Relaxed structures from a DFT study of the step Si2H6(g) → Si2H5* + H* (at neighbouring atoms of two dimers in one row (bare Ge and bare Ge)) on clean Ge(001)-2×1

They can include metastable forms, forms that only their symmetry keeps from distorting, and reference structures, such as a clean host or a free molecule. Many lattices were held, and may come from another functional. Learned potentials proposed many of the starting structures, and made any amorphous part.

A slab (112 Ge, 38 H and 2 Si atoms), relaxed in r2SCAN+rVV10 with the first 64 atoms held:
152
Lattice="16.001 0 0 0 16.001 0 0 0 23" pbc="T T F"
H 2 0.829 4.75
H 6 0.829 4.75
H 10.001 0.829 4.75
H 14.001 0.829 4.75
H 2 3.171 4.75
H 6 3.171 4.75
H 10.001 3.171 4.75
H 14.001 3.171 4.75
H 2 4.829 4.75
H 6 4.829 4.75
H 10.001 4.829 4.75
H 14.001 4.829 4.75
H 2 7.171 4.75
H 6 7.171 4.75
H 10.001 7.171 4.75
H 14.001 7.171 4.75
H 2 8.83 4.75
H 6 8.83 4.75
H 10.001 8.83 4.75
H 14.001 8.83 4.75
H 2 11.172 4.75
H 6 11.172 4.75
H 10.001 11.172 4.75
H 14.001 11.172 4.75
H 2 12.83 4.75
H 6 12.83 4.75
H 10.001 12.83 4.75
H 14.001 12.83 4.75
H 2 15.172 4.75
H 6 15.172 4.75
H 10.001 15.172 4.75
H 14.001 15.172 4.75
Ge 2 2 5.75
Ge 6 2 5.75
Ge 10.001 2 5.75
Ge 14.001 2 5.75
Ge 2 6 5.75
Ge 6 6 5.75
Ge 10.001 6 5.75
Ge 14.001 6 5.75
Ge 2 10.001 5.75
Ge 6 10.001 5.75
Ge 10.001 10.001 5.75
Ge 14.001 10.001 5.75
Ge 2 14.001 5.75
Ge 6 14.001 5.75
Ge 10.001 14.001 5.75
Ge 14.001 14.001 5.75
Ge 0 2 7.164
Ge 4 2 7.164
Ge 8.001 2 7.164
Ge 12.001 2 7.164
Ge 0 6 7.164
Ge 4 6 7.164
Ge 8.001 6 7.164
Ge 12.001 6 7.164
Ge 0 10.001 7.164
Ge 4 10.001 7.164
Ge 8.001 10.001 7.164
Ge 12.001 10.001 7.164
Ge 0 14.001 7.164
Ge 4 14.001 7.164
Ge 8.001 14.001 7.164
Ge 12.001 14.001 7.164
Ge 4.056 0.002 8.574
Ge 7.983 -0.001 8.576
Ge 12.064 0 8.577
Ge 15.988 0.002 8.576
Ge 4.014 4.001 8.584
Ge 7.94 4 8.585
Ge 12.009 3.996 8.582
Ge 15.935 4.001 8.581
Ge 4.063 7.998 8.579
Ge 7.993 8.003 8.587
Ge 12.061 8.001 8.581
Ge 15.99 7.999 8.579
Ge 4.012 12 8.579
Ge 7.943 12 8.577
Ge 12.021 12.001 8.574
Ge 15.94 12 8.578
Ge 2.026 0.003 9.904
Ge 10.029 0.009 9.898
Ge 1.965 4.002 9.907
Ge 9.971 4.01 9.918
Ge 2.033 7.997 9.906
Ge 10.04 7.987 9.921
Ge 1.969 11.998 9.906
Ge 9.981 11.981 9.897
Ge 6.021 0.014 10.078
Ge 14.033 0.008 10.085
Ge 5.973 4.016 10.098
Ge 13.966 4.006 10.091
Ge 6.027 7.987 10.088
Ge 14.033 7.99 10.085
Ge 5.975 11.99 10.083
Ge 13.972 11.995 10.088
Ge 1.996 2.001 11.301
Ge 10.004 1.993 11.308
Ge 1.998 5.999 11.307
Ge 9.972 5.992 11.32
Ge 1.997 9.998 11.299
Ge 9.978 10.005 11.303
Ge 1.997 14.002 11.292
Ge 10.004 13.993 11.262
Ge 5.989 9.991 11.544
Ge 14.003 9.99 11.549
Ge 5.96 14.007 11.521
Ge 14.016 14.005 11.541
Ge 5.992 2.007 11.552
Ge 13.997 2.004 11.555
Ge 6.025 6.005 11.586
Ge 13.978 6 11.566
Ge 8.062 13.999 12.819
Ge 3.908 1.878 12.899
Ge 11.914 1.887 12.908
Ge 0.079 2.134 12.901
Ge 8.07 2.173 12.904
Ge 0.074 5.868 12.898
Ge 8.123 5.95 12.915
Ge 3.921 6.138 12.903
Ge 11.891 6.151 12.912
Ge 11.917 9.792 12.889
Ge 3.909 9.865 12.888
Ge 8.085 9.929 12.854
Ge 0.086 10.129 12.9
Ge 0.092 13.868 12.899
Ge 3.898 14.139 12.891
Ge 11.918 14.165 12.862
Ge 0.983 0.004 13.682
Ge 9.004 0.072 13.711
Ge 3.01 4.012 13.692
Ge 10.99 4.02 13.68
Ge 0.983 7.996 13.69
Ge 3.031 11.998 13.7
Ge 11.199 11.978 13.651
Ge 8.728 11.979 14.052
Ge 8.804 7.969 14.151
Ge 3.374 0.005 14.519
Ge 11.404 0.004 14.525
Ge 0.616 4.002 14.523
Ge 8.608 4.043 14.501
Ge 3.378 8.007 14.523
Ge 0.62 11.999 14.533
Ge 11.356 7.989 14.573
H 8.078 8.008 15.518
H 5.016 11.719 15.647
H 5.706 14.027 15.706
Si 8.09 12.091 16.341
Si 5.84 12.716 16.394
H 8.323 10.783 17.004
H 8.9 13.135 17.026
H 5.304 12.835 17.772

A slab (112 Ge, 38 H and 2 Si atoms), relaxed in rev-vdW-DF2 with the first 64 atoms held:
152
Lattice="16.001 0 0 0 16.001 0 0 0 23" pbc="T T F"
H 2 0.829 4.75
H 6 0.829 4.75
H 10.001 0.829 4.75
H 14.001 0.829 4.75
H 2 3.171 4.75
H 6 3.171 4.75
H 10.001 3.171 4.75
H 14.001 3.171 4.75
H 2 4.829 4.75
H 6 4.829 4.75
H 10.001 4.829 4.75
H 14.001 4.829 4.75
H 2 7.171 4.75
H 6 7.171 4.75
H 10.001 7.171 4.75
H 14.001 7.171 4.75
H 2 8.83 4.75
H 6 8.83 4.75
H 10.001 8.83 4.75
H 14.001 8.83 4.75
H 2 11.172 4.75
H 6 11.172 4.75
H 10.001 11.172 4.75
H 14.001 11.172 4.75
H 2 12.83 4.75
H 6 12.83 4.75
H 10.001 12.83 4.75
H 14.001 12.83 4.75
H 2 15.172 4.75
H 6 15.172 4.75
H 10.001 15.172 4.75
H 14.001 15.172 4.75
Ge 2 2 5.75
Ge 6 2 5.75
Ge 10.001 2 5.75
Ge 14.001 2 5.75
Ge 2 6 5.75
Ge 6 6 5.75
Ge 10.001 6 5.75
Ge 14.001 6 5.75
Ge 2 10.001 5.75
Ge 6 10.001 5.75
Ge 10.001 10.001 5.75
Ge 14.001 10.001 5.75
Ge 2 14.001 5.75
Ge 6 14.001 5.75
Ge 10.001 14.001 5.75
Ge 14.001 14.001 5.75
Ge 0 2 7.164
Ge 4 2 7.164
Ge 8.001 2 7.164
Ge 12.001 2 7.164
Ge 0 6 7.164
Ge 4 6 7.164
Ge 8.001 6 7.164
Ge 12.001 6 7.164
Ge 0 10.001 7.164
Ge 4 10.001 7.164
Ge 8.001 10.001 7.164
Ge 12.001 10.001 7.164
Ge 0 14.001 7.164
Ge 4 14.001 7.164
Ge 8.001 14.001 7.164
Ge 12.001 14.001 7.164
Ge 4.052 0.002 8.622
Ge 7.987 0 8.616
Ge 12.069 0.001 8.626
Ge 15.99 0.004 8.614
Ge 4.012 4.002 8.625
Ge 7.94 4 8.635
Ge 12.005 3.996 8.623
Ge 15.933 4.002 8.632
Ge 4.066 7.998 8.627
Ge 8 8.003 8.627
Ge 12.07 8 8.626
Ge 15.999 7.998 8.618
Ge 4.011 11.999 8.62
Ge 7.948 12.001 8.625
Ge 12.021 12.001 8.617
Ge 15.94 12 8.629
Ge 2.018 0.007 9.997
Ge 10.028 0.011 9.989
Ge 1.97 4.004 10.002
Ge 9.974 4.006 10.014
Ge 2.031 7.998 10.001
Ge 10.045 7.983 10.008
Ge 1.975 11.999 10
Ge 9.988 11.978 9.995
Ge 6.026 0.016 10.15
Ge 14.043 0.008 10.162
Ge 5.966 4.019 10.176
Ge 13.956 4.007 10.169
Ge 6.035 7.986 10.163
Ge 14.047 7.989 10.158
Ge 5.974 11.991 10.157
Ge 13.965 11.993 10.17
Ge 1.994 2.003 11.446
Ge 1.997 9.999 11.443
Ge 9.981 9.998 11.441
Ge 1.994 14.005 11.43
Ge 10.001 13.996 11.403
Ge 10.002 1.989 11.455
Ge 1.999 6.002 11.452
Ge 9.975 5.991 11.458
Ge 5.951 14.01 11.629
Ge 5.988 2.007 11.662
Ge 13.995 2.005 11.667
Ge 6.027 6.007 11.701
Ge 13.977 6.002 11.68
Ge 5.986 9.991 11.654
Ge 14.006 9.983 11.663
Ge 14.019 14.006 11.654
Ge 8.073 9.916 13.017
Ge 8.045 14.003 12.984
Ge 11.932 14.203 13.024
Ge 3.92 1.861 13.069
Ge 11.927 1.869 13.083
Ge 0.063 2.163 13.071
Ge 8.053 2.203 13.071
Ge 0.062 5.848 13.068
Ge 8.115 5.936 13.087
Ge 3.935 6.171 13.074
Ge 11.903 6.182 13.081
Ge 11.929 9.738 13.051
Ge 3.921 9.843 13.055
Ge 0.074 10.154 13.072
Ge 0.08 13.843 13.069
Ge 3.904 14.172 13.053
Ge 11.222 11.974 13.812
Ge 0.99 0.008 13.865
Ge 9.016 0.084 13.909
Ge 3.001 4.019 13.877
Ge 10.976 4.025 13.867
Ge 0.998 7.999 13.879
Ge 3.027 12.003 13.886
Ge 8.728 11.975 14.231
Ge 8.8 7.963 14.352
Ge 3.409 0.01 14.768
Ge 11.448 0.003 14.783
Ge 0.58 4.007 14.775
Ge 8.563 4.049 14.756
Ge 3.42 8.015 14.779
Ge 11.37 7.985 14.835
Ge 0.588 12.001 14.787
H 8.028 8.006 15.714
H 4.983 11.735 15.762
H 5.695 14.053 15.844
Si 8.063 12.092 16.528
Si 5.805 12.731 16.541
H 8.281 10.777 17.21
H 8.866 13.144 17.233
H 5.218 12.854 17.91

A slab (112 Ge, 38 H and 2 Si atoms), relaxed in PBEsol with the first 64 atoms held:
152
Lattice="16.001 0 0 0 16.001 0 0 0 23" pbc="T T F"
H 2 0.829 4.75
H 6 0.829 4.75
H 10.001 0.829 4.75
H 14.001 0.829 4.75
H 2 3.171 4.75
H 6 3.171 4.75
H 10.001 3.171 4.75
H 14.001 3.171 4.75
H 2 4.829 4.75
H 6 4.829 4.75
H 10.001 4.829 4.75
H 14.001 4.829 4.75
H 2 7.171 4.75
H 6 7.171 4.75
H 10.001 7.171 4.75
H 14.001 7.171 4.75
H 2 8.83 4.75
H 6 8.83 4.75
H 10.001 8.83 4.75
H 14.001 8.83 4.75
H 2 11.172 4.75
H 6 11.172 4.75
H 10.001 11.172 4.75
H 14.001 11.172 4.75
H 2 12.83 4.75
H 6 12.83 4.75
H 10.001 12.83 4.75
H 14.001 12.83 4.75
H 2 15.172 4.75
H 6 15.172 4.75
H 10.001 15.172 4.75
H 14.001 15.172 4.75
Ge 2 2 5.75
Ge 6 2 5.75
Ge 10.001 2 5.75
Ge 14.001 2 5.75
Ge 2 6 5.75
Ge 6 6 5.75
Ge 10.001 6 5.75
Ge 14.001 6 5.75
Ge 2 10.001 5.75
Ge 6 10.001 5.75
Ge 10.001 10.001 5.75
Ge 14.001 10.001 5.75
Ge 2 14.001 5.75
Ge 6 14.001 5.75
Ge 10.001 14.001 5.75
Ge 14.001 14.001 5.75
Ge 0 2 7.164
Ge 4 2 7.164
Ge 8.001 2 7.164
Ge 12.001 2 7.164
Ge 0 6 7.164
Ge 4 6 7.164
Ge 8.001 6 7.164
Ge 12.001 6 7.164
Ge 0 10.001 7.164
Ge 4 10.001 7.164
Ge 8.001 10.001 7.164
Ge 12.001 10.001 7.164
Ge 0 14.001 7.164
Ge 4 14.001 7.164
Ge 8.001 14.001 7.164
Ge 12.001 14.001 7.164
Ge 4.057 0.003 8.588
Ge 7.987 -0.001 8.586
Ge 12.069 0 8.593
Ge 15.989 0.002 8.588
Ge 4.016 4.002 8.595
Ge 7.94 4 8.6
Ge 12.011 3.996 8.593
Ge 15.934 4.001 8.596
Ge 4.065 7.998 8.593
Ge 7.997 8.003 8.599
Ge 12.066 8.002 8.596
Ge 15.992 8 8.591
Ge 4.012 11.999 8.591
Ge 7.942 12 8.592
Ge 12.023 12.001 8.587
Ge 15.937 12 8.595
Ge 2.026 0.004 9.933
Ge 10.031 0.008 9.925
Ge 1.969 4.004 9.934
Ge 9.974 4.006 9.946
Ge 2.033 8 9.935
Ge 10.043 7.988 9.95
Ge 1.97 11.999 9.934
Ge 9.983 11.98 9.925
Ge 6.026 0.018 10.096
Ge 14.039 0.006 10.112
Ge 5.971 4.018 10.121
Ge 13.964 4.007 10.115
Ge 6.031 7.984 10.11
Ge 14.039 7.993 10.11
Ge 5.973 11.989 10.106
Ge 13.968 11.995 10.118
Ge 1.997 2.003 11.347
Ge 1.994 10.001 11.349
Ge 1.997 14.003 11.339
Ge 10.006 13.991 11.309
Ge 10.007 1.99 11.355
Ge 1.999 6.001 11.353
Ge 9.976 5.99 11.361
Ge 9.979 10.008 11.353
Ge 5.955 14.012 11.547
Ge 5.991 2.008 11.583
Ge 14 2.005 11.588
Ge 6.027 6.006 11.622
Ge 13.976 6.002 11.6
Ge 5.983 9.986 11.576
Ge 14.002 9.99 11.59
Ge 14.019 14.005 11.582
Ge 8.066 2.2 12.949
Ge 0.07 5.853 12.948
Ge 3.911 9.843 12.941
Ge 11.916 9.764 12.945
Ge 8.075 9.924 12.904
Ge 8.054 14.006 12.862
Ge 3.902 14.157 12.94
Ge 11.921 14.187 12.916
Ge 3.913 1.864 12.951
Ge 11.921 1.876 12.961
Ge 0.078 2.153 12.953
Ge 8.124 5.941 12.966
Ge 3.924 6.157 12.952
Ge 11.894 6.174 12.962
Ge 0.082 10.149 12.958
Ge 0.092 13.849 12.956
Ge 1.007 0.005 13.708
Ge 9.027 0.087 13.737
Ge 2.991 4.014 13.716
Ge 10.97 4.024 13.701
Ge 1.001 7.997 13.716
Ge 3.033 11.997 13.748
Ge 11.185 11.977 13.678
Ge 8.712 11.983 14.1
Ge 8.811 7.967 14.2
Ge 3.387 0.005 14.595
Ge 11.411 0.009 14.607
Ge 0.612 4.006 14.601
Ge 8.601 4.049 14.579
Ge 3.38 8.005 14.603
Ge 0.623 12 14.619
Ge 11.347 7.986 14.657
H 8.08 8.007 15.575
H 4.92 11.759 15.614
H 5.619 14.082 15.766
Si 8.015 12.101 16.376
Si 5.761 12.733 16.411
H 8.223 10.781 17.057
H 8.812 13.15 17.099
H 5.208 12.801 17.804
